Relaxed structures: C2/m Ga2O3(100) on C2/m Ga4GeO8(001)

2 cells of Ga2O3(100) on 2 of Ga4GeO8(001), with [010] along [010]; the film is strained by +4.9% and −1.1% in the plane and −2.1% along its normal. The learned potential PET-MAD placed the film on the substrate, for up to three pairs of terminations. DFT then relaxed up to 6 Å on each side of the interface, with the rest of the substrate held and the rest of the film rigid, and the same atoms of each slab alone.

The strained slab of C2/m Ga2O3(100) alone (32 Ga and 48 O atoms), relaxed in r2SCAN+rVV10:
80
Lattice="3.0071 0 0 0 12.1829 0 0 0 34.56" pbc="T T F"
O 0.754 1.61 6.623
O 0.754 5.111 6.601
O 0.754 7.701 6.623
O 0.754 11.202 6.601
Ga 2.257 0.311 6.869
Ga 2.257 6.402 6.869
Ga 0.754 3.365 7.376
Ga 0.754 9.457 7.376
O 2.258 3.375 8.446
O 2.258 9.466 8.447
O 2.258 0.288 8.752
O 2.258 6.379 8.752
Ga 0.754 0.326 9.78
Ga 0.754 6.417 9.78
Ga 2.258 3.259 10.383
Ga 2.258 9.351 10.383
O 0.754 2.02 10.518
O 0.754 8.111 10.518
O 0.754 4.706 10.573
O 0.754 10.798 10.573
O 2.259 0.106 12.441
O 2.258 3.448 12.364
O 2.259 6.197 12.441
O 2.258 9.539 12.364
Ga 0.755 4.94 12.526
Ga 0.755 11.032 12.526
Ga 2.258 1.782 13.256
Ga 2.258 7.873 13.256
O 0.754 1.832 14.31
O 0.754 7.924 14.31
O 0.755 4.798 14.436
O 0.755 10.89 14.436
Ga 2.259 4.847 15.49
Ga 2.259 10.938 15.49
Ga 0.755 1.689 16.221
Ga 0.755 7.78 16.221
O 2.258 0.432 16.305
O 2.258 6.523 16.305
O 2.259 3.181 16.381
O 2.259 9.272 16.381
O 0.754 1.919 18.18
O 0.754 8.01 18.18
Ga 2.259 3.411 18.341
O 0.755 4.668 18.257
Ga 2.259 9.503 18.341
O 0.755 10.76 18.257
Ga 0.754 0.253 19.072
Ga 0.754 6.344 19.072
O 2.258 0.303 20.126
O 2.258 6.395 20.126
O 2.259 3.269 20.252
O 2.259 9.361 20.252
Ga 0.755 3.318 21.306
Ga 0.755 9.409 21.306
Ga 2.258 0.16 22.036
Ga 2.258 6.251 22.036
O 0.755 4.994 22.121
O 0.755 11.086 22.121
O 0.755 1.652 22.197
O 0.755 7.743 22.197
O 2.261 0.39 23.988
O 2.261 3.081 24.043
O 2.261 6.482 23.988
O 2.261 9.173 24.043
Ga 0.756 1.841 24.188
Ga 0.756 7.933 24.188
Ga 2.259 4.774 24.788
Ga 2.259 10.866 24.788
O 0.756 4.812 25.816
O 0.756 10.904 25.816
O 0.755 1.724 26.124
O 0.755 7.815 26.124
Ga 2.258 1.736 27.196
Ga 2.258 7.827 27.196
Ga 0.753 4.788 27.701
Ga 0.753 10.88 27.701
O 2.257 3.49 27.958
O 2.257 6.081 27.975
O 2.257 9.582 27.958
O 2.257 12.173 27.975
